Relaxed structures from a DFT study of Ta(NMe2)5 adsorbed on β-Si3N4(0001) with 6.0 F and 6.0 NH per nm²

They can include metastable forms and reference structures, such as a clean host or a free molecule. Learned potentials proposed many of the starting structures, and made any amorphous part.

A slab (C10F9H57N65Si45Ta), relaxed in r2SCAN+rVV10 with the first 60 atoms held:
187
Lattice="13.1581 0 0 -6.5791 11.3953 0 0 0 32" pbc="T T F"
H 10.907 0.976 5
H 6.859 1.361 5
H 1.971 1.461 5
H 4.328 4.775 5
H 0.28 5.159 5
H 8.55 5.26 5
H -2.251 8.573 5
H 6.859 8.957 5
H 1.971 9.058 5
H 4.546 1.866 5.36
H -0.657 2.727 5.36
H 9.268 3.005 5.359
H -2.033 5.664 5.36
H 5.922 6.525 5.36
H 2.689 6.803 5.359
H 4.546 9.463 5.36
H -0.657 10.323 5.36
H -3.89 10.602 5.359
N 8.772 0 6.197
Si 10.487 0.212 6.197
Si 7.731 1.379 6.197
Si 1.52 2.207 6.197
N -0.203 2.392 6.197
N 4.609 2.426 6.197
N 8.752 2.779 6.197
N 2.193 3.798 6.197
Si 3.908 4.011 6.197
Si 1.152 5.177 6.197
Si 8.099 6.006 6.197
N -1.97 6.225 6.197
N 6.376 6.191 6.197
N 2.173 6.577 6.197
N -4.386 7.597 6.197
Si -2.672 7.809 6.197
Si 7.731 8.975 6.197
Si 1.52 9.804 6.197
N -0.203 9.989 6.197
N 4.609 10.023 6.197
N -4.406 10.375 6.197
N 4.386 0 7.649
N 10.985 1.02 7.649
N 1.97 1.372 7.649
N 6.782 1.406 7.649
Si 5.059 1.591 7.649
Si -1.152 2.42 7.649
Si 9.251 3.586 7.649
N -2.193 3.799 7.649
N 4.406 4.818 7.649
N 0.203 5.205 7.649
N 8.549 5.171 7.649
Si -1.52 5.389 7.649
Si 5.427 6.218 7.649
Si 2.672 7.384 7.649
N 4.386 7.597 7.649
N -2.173 8.617 7.649
N 1.97 8.969 7.649
N 6.782 9.003 7.649
Si 5.059 9.188 7.649
Si -1.152 10.017 7.649
Si -3.908 11.183 7.649
N 8.773 0.001 9.105
Si 10.489 0.203 9.095
Si 7.74 1.386 9.09
Si 1.509 2.212 9.09
N -0.22 2.386 9.106
N 4.621 2.417 9.103
N 8.757 2.794 9.105
N 2.192 3.8 9.103
Si 3.909 4.001 9.092
Si 1.159 5.185 9.092
Si 8.09 6.007 9.094
N -1.959 6.212 9.106
N 6.362 6.185 9.104
N 2.176 6.593 9.104
N -4.386 7.595 9.105
Si -2.669 7.797 9.093
Si 7.739 8.981 9.093
Si 1.51 9.809 9.092
N -0.219 9.983 9.104
N 4.623 10.014 9.105
N -4.403 10.39 9.104
N 10.948 1.027 10.542
N 1.998 1.399 10.529
N 6.793 1.372 10.53
N 4.37 4.83 10.534
N 0.213 5.171 10.537
N 8.572 5.193 10.539
N -2.209 8.623 10.537
N 1.995 8.996 10.535
N 6.794 8.969 10.538
Si 5.076 1.59 10.569
Si -1.16 2.402 10.576
Si 9.243 3.597 10.576
Si -1.505 5.385 10.574
Si 5.417 6.207 10.569
Si 2.668 7.403 10.567
Si 5.079 9.188 10.571
Si -1.165 10.003 10.569
Si -3.915 11.199 10.569
N 4.385 0.001 10.672
N 10.965 3.794 10.681
N 4.388 7.6 10.669
N -0.132 2.341 11.95
N 4.612 2.506 11.94
N 6.437 6.154 11.945
N -1.971 6.294 11.949
N 2.116 6.545 11.941
N -0.145 9.95 11.942
N 4.615 10.097 11.948
N -4.472 10.342 11.945
Si 10.464 0.227 11.989
Si 7.721 1.342 11.977
Si 1.558 2.221 11.973
N 8.683 2.736 11.952
Si 3.886 4.034 11.979
Si 1.151 5.157 11.978
Si 8.123 6.015 11.984
Si -2.693 7.824 11.983
Si 7.728 8.947 11.983
Si 1.54 9.81 11.98
N 2.193 3.804 12.132
N -4.387 7.596 12.136
N 2.191 11.389 12.144
H 4.626 1.978 12.804
H -0.598 2.588 12.816
H 9.166 2.985 12.808
H -1.959 5.764 12.813
H 5.969 6.392 12.811
H 2.547 6.835 12.81
H 4.656 9.581 12.819
H -0.609 10.198 12.807
H -4.026 10.624 12.81
F 6.722 1.291 13.219
F 2.107 1.4 13.224
F 10.921 1.073 13.262
F 4.346 4.872 13.255
F 0.2 5.153 13.255
F 8.614 5.196 13.26
F -2.235 8.668 13.256
F 6.771 8.929 13.26
F 2.016 8.977 13.252
H -1.799 3.761 14.094
H 3.593 9.913 14.764
H 0.141 1.706 14.944
H 9.841 3.407 14.938
H 0.657 0.017 15.029
H 7.839 2.552 15.146
C 10.836 3.83 15.065
H 8.41 0.873 15.244
H 5.204 10.539 15.178
H -2.433 4.905 15.279
H 0.291 3.882 15.466
C 0.545 0.947 15.61
C 4.288 10.119 15.591
C 8.053 1.718 15.833
H 1.558 1.253 15.911
H 4.525 9.146 16.048
N -1.603 3.151 16.117
H 1.756 10.176 16.235
H 7.088 1.443 16.286
C -0.339 3.823 16.365
N 3.68 11.019 16.55
N -0.324 0.761 16.745
H 8.502 4.152 16.748
H -0.516 4.857 16.696
N 9.031 2.098 16.825
H 6.813 10.123 16.984
C 2.453 10.427 17.05
Ta 10.95 1.459 17.083
H 0.231 3.308 17.137
C 8.625 3.334 17.474
H 2.669 9.49 17.584
C 6.737 11.055 17.563
H 1.941 11.102 17.733
H 7.658 3.207 17.983
H -5.418 11.274 17.957
H 9.362 3.648 18.214
H 6.07 10.873 18.407
N 11.058 1.656 19.053
H -0.072 2.203 19.086
H 9.055 1.139 19.414
C -0.909 2.072 19.771
C 9.96 1.392 19.964
H -1.076 3.019 20.301
H -0.62 1.321 20.519
H 10.198 0.56 20.642
H 9.746 2.273 20.585

A slab (C10F9H57N65Si45Ta), relaxed in r2SCAN+rVV10 with the first 60 atoms held:
187
Lattice="13.1581 0 0 -6.5791 11.3953 0 0 0 32" pbc="T T F"
H 10.907 0.976 5
H 6.859 1.361 5
H 1.971 1.461 5
H 4.328 4.775 5
H 0.28 5.159 5
H 8.55 5.26 5
H -2.251 8.573 5
H 6.859 8.957 5
H 1.971 9.058 5
H 4.546 1.866 5.36
H -0.657 2.727 5.36
H 9.268 3.005 5.359
H -2.033 5.664 5.36
H 5.922 6.525 5.36
H 2.689 6.803 5.359
H 4.546 9.463 5.36
H -0.657 10.323 5.36
H -3.89 10.602 5.359
N 8.772 0 6.197
Si 10.487 0.212 6.197
Si 7.731 1.379 6.197
Si 1.52 2.207 6.197
N -0.203 2.392 6.197
N 4.609 2.426 6.197
N 8.752 2.779 6.197
N 2.193 3.798 6.197
Si 3.908 4.011 6.197
Si 1.152 5.177 6.197
Si 8.099 6.006 6.197
N -1.97 6.225 6.197
N 6.376 6.191 6.197
N 2.173 6.577 6.197
N -4.386 7.597 6.197
Si -2.672 7.809 6.197
Si 7.731 8.975 6.197
Si 1.52 9.804 6.197
N -0.203 9.989 6.197
N 4.609 10.023 6.197
N -4.406 10.375 6.197
N 4.386 0 7.649
N 10.985 1.02 7.649
N 1.97 1.372 7.649
N 6.782 1.406 7.649
Si 5.059 1.591 7.649
Si -1.152 2.42 7.649
Si 9.251 3.586 7.649
N -2.193 3.799 7.649
N 4.406 4.818 7.649
N 0.203 5.205 7.649
N 8.549 5.171 7.649
Si -1.52 5.389 7.649
Si 5.427 6.218 7.649
Si 2.672 7.384 7.649
N 4.386 7.597 7.649
N -2.173 8.617 7.649
N 1.97 8.969 7.649
N 6.782 9.003 7.649
Si 5.059 9.188 7.649
Si -1.152 10.017 7.649
Si -3.908 11.183 7.649
N 8.772 0 9.104
Si 10.488 0.202 9.092
Si 7.738 1.385 9.092
Si 1.51 2.211 9.091
N -0.218 2.387 9.103
N 4.621 2.416 9.105
N 8.756 2.793 9.103
N 2.193 3.798 9.104
Si 3.91 4 9.093
Si 1.16 5.184 9.093
Si 8.089 6.01 9.092
N -1.957 6.214 9.104
N 6.361 6.185 9.104
N 2.177 6.593 9.105
N -4.385 7.597 9.104
Si -2.669 7.799 9.093
Si 7.74 8.982 9.091
Si 1.509 9.807 9.093
N -0.219 9.984 9.105
N 4.621 10.012 9.105
N -4.403 10.391 9.105
N 10.951 1.028 10.536
N 1.993 1.398 10.534
N 6.792 1.371 10.535
N 4.37 4.828 10.536
N 0.215 5.17 10.537
N 8.576 5.196 10.535
N -2.207 8.624 10.538
N 1.992 8.995 10.538
N 6.793 8.966 10.534
Si 5.075 1.589 10.573
Si -1.162 2.406 10.569
Si 9.245 3.601 10.569
Si -1.501 5.386 10.57
Si 5.418 6.205 10.571
Si 2.665 7.401 10.572
Si 5.078 9.186 10.572
Si -1.163 10.004 10.573
Si -3.917 11.197 10.574
N 4.383 0 10.676
N -2.192 3.798 10.671
N 4.386 7.598 10.676
N -0.141 2.355 11.944
N 4.613 2.503 11.946
N 8.69 2.743 11.943
N 6.441 6.148 11.944
N -1.964 6.295 11.946
N 2.106 6.545 11.948
N -0.143 9.955 11.95
N 4.619 10.1 11.948
N -4.478 10.34 11.95
Si 10.465 0.23 11.98
Si 7.73 1.35 11.977
Si 1.547 2.222 11.975
Si 3.887 4.031 11.982
Si 1.148 5.151 11.983
Si 8.128 6.014 11.981
Si -2.69 7.824 11.982
Si 7.727 8.94 11.978
Si 1.543 9.815 11.983
N 2.194 3.801 12.132
N -4.382 7.594 12.132
N 2.195 11.394 12.13
H 4.623 1.976 12.813
H -0.602 2.622 12.805
H 9.128 3.027 12.81
H -1.935 5.773 12.813
H 5.976 6.393 12.81
H 2.549 6.828 12.814
H 4.639 9.575 12.813
H -0.606 10.225 12.81
H -4.018 10.614 12.812
F 2.046 1.402 13.245
F 6.754 8.886 13.241
F 10.918 1.076 13.255
F 6.778 1.326 13.254
F 4.348 4.878 13.251
F 0.19 5.121 13.258
F 8.626 5.195 13.255
F -2.23 8.659 13.259
F 2.047 8.998 13.257
H 4.248 0.326 13.938
H 0.195 0.006 14.22
C -2.375 11.281 14.949
H -0.495 2.211 15.03
H 5.243 2.343 15.047
H -3.171 10.536 14.959
H 2.132 3 15.097
H -1.423 10.746 15.095
H -5.507 10.311 15.312
C -6.276 11.081 15.264
H 3.39 4.127 15.626
H 5.928 10.626 15.569
C 2.424 3.678 15.9
H 1.687 4.493 15.942
N 3.979 0.9 15.951
C 5.102 1.813 16.001
N 0.641 0.808 16.121
C -0.383 1.833 16.057
H 6.043 1.278 16.2
H 11.797 1.433 16.356
H -0.135 2.674 16.701
H 4.963 2.558 16.784
H -2.651 8.742 16.837
Ta 2.33 0.95 17.154
N 2.498 2.98 17.174
H -1.788 10.24 17.243
H 8.071 8.636 17.425
C -2.634 9.611 17.513
N -3.868 10.36 17.457
H 3.897 4.369 17.924
C -4.952 9.561 18.005
H 7.264 10.111 17.987
C 2.947 3.888 18.204
H 2.223 4.7 18.371
H -2.455 9.217 18.526
H 0.418 2.507 18.899
H -4.753 9.267 19.046
N 1.96 1.098 19.139
H 3.098 3.36 19.144
C 0.931 1.957 19.688
H -3.154 11.142 19.795
C 2.687 0.438 20.201
H 0.183 1.363 20.233
H 1.338 2.693 20.398
H 3.216 1.162 20.839
H -4.57 11.268 20.858

A slab (C10F9H57N65Si45Ta), relaxed in r2SCAN+rVV10 with the first 60 atoms held:
187
Lattice="13.1581 0 0 -6.5791 11.3953 0 0 0 32" pbc="T T F"
H 10.907 0.976 5
H 6.859 1.361 5
H 1.971 1.461 5
H 4.328 4.775 5
H 0.28 5.159 5
H 8.55 5.26 5
H -2.251 8.573 5
H 6.859 8.957 5
H 1.971 9.058 5
H 4.546 1.866 5.36
H -0.657 2.727 5.36
H 9.268 3.005 5.359
H -2.033 5.664 5.36
H 5.922 6.525 5.36
H 2.689 6.803 5.359
H 4.546 9.463 5.36
H -0.657 10.323 5.36
H -3.89 10.602 5.359
N 8.772 0 6.197
Si 10.487 0.212 6.197
Si 7.731 1.379 6.197
Si 1.52 2.207 6.197
N -0.203 2.392 6.197
N 4.609 2.426 6.197
N 8.752 2.779 6.197
N 2.193 3.798 6.197
Si 3.908 4.011 6.197
Si 1.152 5.177 6.197
Si 8.099 6.006 6.197
N -1.97 6.225 6.197
N 6.376 6.191 6.197
N 2.173 6.577 6.197
N -4.386 7.597 6.197
Si -2.672 7.809 6.197
Si 7.731 8.975 6.197
Si 1.52 9.804 6.197
N -0.203 9.989 6.197
N 4.609 10.023 6.197
N -4.406 10.375 6.197
N 4.386 0 7.649
N 10.985 1.02 7.649
N 1.97 1.372 7.649
N 6.782 1.406 7.649
Si 5.059 1.591 7.649
Si -1.152 2.42 7.649
Si 9.251 3.586 7.649
N -2.193 3.799 7.649
N 4.406 4.818 7.649
N 0.203 5.205 7.649
N 8.549 5.171 7.649
Si -1.52 5.389 7.649
Si 5.427 6.218 7.649
Si 2.672 7.384 7.649
N 4.386 7.597 7.649
N -2.173 8.617 7.649
N 1.97 8.969 7.649
N 6.782 9.003 7.649
Si 5.059 9.188 7.649
Si -1.152 10.017 7.649
Si -3.908 11.183 7.649
N 8.772 0 9.104
Si 10.488 0.202 9.092
Si 7.739 1.385 9.092
Si 1.51 2.212 9.091
N -0.219 2.388 9.104
N 4.621 2.417 9.103
N 8.756 2.794 9.104
N 2.192 3.8 9.103
Si 3.909 4.001 9.092
Si 1.159 5.186 9.093
Si 8.089 6.01 9.092
N -1.958 6.214 9.105
N 6.361 6.185 9.104
N 2.177 6.594 9.105
N -4.387 7.597 9.103
Si -2.671 7.799 9.092
Si 7.738 8.982 9.092
Si 1.509 9.808 9.092
N -0.219 9.984 9.104
N 4.62 10.012 9.105
N -4.405 10.391 9.104
N 10.95 1.027 10.535
N 1.995 1.4 10.533
N 6.792 1.371 10.536
N 4.371 4.827 10.536
N 0.214 5.175 10.538
N 8.577 5.197 10.535
N -2.211 8.626 10.536
N 1.992 8.996 10.538
N 6.79 8.969 10.535
Si 5.075 1.588 10.568
Si -1.161 2.405 10.572
Si 9.245 3.602 10.571
Si -1.503 5.389 10.572
Si 5.418 6.205 10.572
Si 2.665 7.401 10.573
Si 5.075 9.187 10.573
Si -1.166 10.005 10.568
Si -3.918 11.199 10.571
N 4.382 0 10.67
N -2.191 3.798 10.677
N 4.387 7.598 10.675
N -0.137 2.349 11.947
N 4.61 2.497 11.942
N 8.685 2.745 11.945
N 6.44 6.145 11.945
N -1.968 6.301 11.947
N 2.113 6.545 11.95
N -0.148 9.957 11.942
N 4.609 10.098 11.95
N -4.478 10.344 11.947
Si 10.462 0.232 11.98
Si 7.724 1.352 11.982
Si 1.551 2.222 11.977
Si 3.886 4.026 11.979
Si 1.15 5.154 11.983
Si 8.127 6.016 11.98
Si -2.697 7.829 11.981
Si 7.722 8.948 11.98
Si 1.538 9.818 11.979
N 8.77 0.001 12.136
N 2.194 3.802 12.13
N 8.769 7.599 12.128
H 4.634 1.974 12.809
H -0.601 2.604 12.81
H 9.128 3.026 12.811
H -1.943 5.779 12.813
H 5.974 6.387 12.812
H 2.578 6.81 12.81
H 4.617 9.564 12.812
H -0.614 10.19 12.81
H -4.047 10.635 12.816
F 10.921 1.098 13.238
F 2.072 1.407 13.245
F 6.755 8.922 13.248
F 6.766 1.33 13.257
F 4.35 4.853 13.258
F 0.189 5.126 13.256
F 8.634 5.197 13.251
F -2.241 8.671 13.257
F 2.012 8.998 13.259
H 4.627 7.351 13.991
H 3.871 8.71 14.841
H 0.612 0.131 14.863
C 4.146 7.661 14.937
H 7.248 6.972 15.017
H 3.218 7.072 15.022
H -4.289 7.671 15.118
H -5.124 10.013 15.237
H 3.135 10.84 15.228
H 5.65 5.528 15.464
H 11.308 0.126 15.594
C 8.072 7.178 15.696
C -5.471 10.955 15.663
H 1.982 0.15 15.977
H 8.482 6.22 16.048
C 3.821 11.127 16.043
N 5.002 7.464 16.077
C 5.218 6.052 16.329
H 2.241 9.078 16.535
H 9.898 0.543 16.593
H 4.264 5.554 16.556
H -0.474 1.324 16.82
N 7.627 8.009 16.791
N 6.797 10.708 16.776
N 4.118 10.002 16.9
H -3.673 9.012 16.998
H 5.891 5.908 17.174
Ta 5.857 8.959 17.158
C 2.88 9.403 17.37
C -0.073 0.542 17.483
C -4.389 8.422 17.59
H 0.841 0.947 17.941
H -3.848 7.548 17.979
H 3.079 8.534 18
H 2.297 10.127 17.959
H 12.354 0.375 18.275
H -4.703 9.032 18.438
H 6.878 6.87 19.093
N 5.709 8.617 19.108
H 4.504 10.286 19.528
C 6.292 7.472 19.786
C 4.99 9.461 20.046
H 5.513 6.836 20.228
H 6.953 7.796 20.602
H 4.217 8.887 20.576
H 5.669 9.875 20.804

A slab (C10F9H57N65Si45Ta), relaxed in r2SCAN+rVV10 with the first 60 atoms held:
187
Lattice="13.1581 0 0 -6.5791 11.3953 0 0 0 32" pbc="T T F"
H 10.907 0.976 5
H 6.859 1.361 5
H 1.971 1.461 5
H 4.328 4.775 5
H 0.28 5.159 5
H 8.55 5.26 5
H -2.251 8.573 5
H 6.859 8.957 5
H 1.971 9.058 5
H 4.546 1.866 5.36
H -0.657 2.727 5.36
H 9.268 3.005 5.359
H -2.033 5.664 5.36
H 5.922 6.525 5.36
H 2.689 6.803 5.359
H 4.546 9.463 5.36
H -0.657 10.323 5.36
H -3.89 10.602 5.359
N 8.772 0 6.197
Si 10.487 0.212 6.197
Si 7.731 1.379 6.197
Si 1.52 2.207 6.197
N -0.203 2.392 6.197
N 4.609 2.426 6.197
N 8.752 2.779 6.197
N 2.193 3.798 6.197
Si 3.908 4.011 6.197
Si 1.152 5.177 6.197
Si 8.099 6.006 6.197
N -1.97 6.225 6.197
N 6.376 6.191 6.197
N 2.173 6.577 6.197
N -4.386 7.597 6.197
Si -2.672 7.809 6.197
Si 7.731 8.975 6.197
Si 1.52 9.804 6.197
N -0.203 9.989 6.197
N 4.609 10.023 6.197
N -4.406 10.375 6.197
N 4.386 0 7.649
N 10.985 1.02 7.649
N 1.97 1.372 7.649
N 6.782 1.406 7.649
Si 5.059 1.591 7.649
Si -1.152 2.42 7.649
Si 9.251 3.586 7.649
N -2.193 3.799 7.649
N 4.406 4.818 7.649
N 0.203 5.205 7.649
N 8.549 5.171 7.649
Si -1.52 5.389 7.649
Si 5.427 6.218 7.649
Si 2.672 7.384 7.649
N 4.386 7.597 7.649
N -2.173 8.617 7.649
N 1.97 8.969 7.649
N 6.782 9.003 7.649
Si 5.059 9.188 7.649
Si -1.152 10.017 7.649
Si -3.908 11.183 7.649
N 8.773 0 9.103
Si 10.489 0.203 9.093
Si 7.74 1.385 9.092
Si 1.51 2.211 9.093
N -0.219 2.388 9.105
N 4.621 2.416 9.103
N 8.756 2.795 9.105
N 2.193 3.799 9.104
Si 3.91 4 9.092
Si 1.16 5.184 9.093
Si 8.088 6.009 9.093
N -1.958 6.214 9.105
N 6.36 6.185 9.105
N 2.177 6.592 9.104
N -4.387 7.596 9.104
Si -2.67 7.798 9.091
Si 7.738 8.982 9.092
Si 1.51 9.807 9.092
N -0.217 9.983 9.104
N 4.622 10.014 9.104
N -4.404 10.391 9.103
N 10.947 1.032 10.536
N 1.995 1.398 10.536
N 6.793 1.37 10.535
N 4.373 4.824 10.537
N 0.215 5.172 10.537
N 8.57 5.196 10.539
N -2.208 8.624 10.534
N 1.994 8.994 10.534
N 6.793 8.97 10.537
Si 5.077 1.584 10.566
Si -1.163 2.408 10.572
Si 9.243 3.602 10.572
Si -1.502 5.39 10.573
Si 5.416 6.205 10.572
Si 2.665 7.399 10.572
Si 5.077 9.187 10.572
Si -1.162 10.001 10.569
Si -3.913 11.199 10.568
N -2.193 3.801 10.677
N 4.386 7.598 10.672
N -2.192 11.393 10.667
N -0.141 2.352 11.946
N 4.608 2.489 11.941
N 8.686 2.742 11.946
N 6.435 6.158 11.949
N -1.965 6.304 11.948
N 2.114 6.539 11.949
N -0.142 9.948 11.945
N 4.617 10.103 11.944
N -4.465 10.342 11.942
Si 10.463 0.232 11.981
Si 7.726 1.348 11.98
Si 1.546 2.216 11.982
Si 3.888 4.019 11.978
Si 1.15 5.148 11.982
Si 8.121 6.018 11.983
Si -2.697 7.831 11.979
Si 7.73 8.952 11.98
Si 1.545 9.811 11.979
N 2.195 3.797 12.136
N -4.388 7.597 12.133
N 2.192 11.392 12.131
H 4.641 1.969 12.809
H -0.606 2.592 12.812
H 9.123 3.027 12.814
H -1.955 5.775 12.812
H 5.972 6.428 12.809
H 2.57 6.816 12.811
H 4.658 9.585 12.815
H -0.609 10.18 12.813
H -4.025 10.626 12.809
F 0.18 5.119 13.248
F -2.248 8.69 13.245
F 2.039 8.979 13.244
F 10.92 1.072 13.258
F 6.766 1.326 13.254
F 2.043 1.398 13.257
F 4.368 4.837 13.257
F 8.624 5.199 13.256
F 6.784 8.944 13.261
H 4.4 7.986 13.925
H 3.783 6.577 14.801
H -0.489 7.426 14.813
C 4.445 7.437 14.882
H 5.479 7.066 14.98
H 0.255 8.999 15.136
H 3.095 10.425 15.051
H 1.509 11.201 15.146
H 2.597 4.607 15.281
H 5.208 9.94 15.343
H 1.075 5.437 15.644
C -0.298 8.178 15.595
C 2.389 10.891 15.732
H -1.279 8.556 15.919
N 4.073 8.261 16.002
H 9.419 0.418 16.13
C 1.963 4.998 16.093
C 5.055 9.302 16.228
H 4.558 5.076 16.521
H 6.034 8.863 16.471
H 1.659 4.128 16.695
N 0.445 7.624 16.705
H -0.756 5.871 16.78
N 2.019 9.978 16.788
N 2.672 5.977 16.888
H 0.066 10.777 17.001
Ta 2.389 7.992 17.108
H 4.754 9.948 17.053
C 3.924 5.407 17.357
C -0.357 6.663 17.433
C 0.968 10.573 17.598
H 4.491 6.134 17.942
H -1.22 7.158 17.901
H 7.875 0.136 18.026
H 3.741 4.526 17.989
H 0.227 6.18 18.218
H 0.682 9.914 18.42
H 3.388 10.093 19.043
N 2.754 8.09 19.058
H 2.207 6.106 19.484
C 3.278 9.263 19.738
C 2.552 7.001 19.999
H 4.257 9.051 20.188
H 3.487 6.757 20.522
H 2.606 9.578 20.548
H 1.811 7.274 20.762
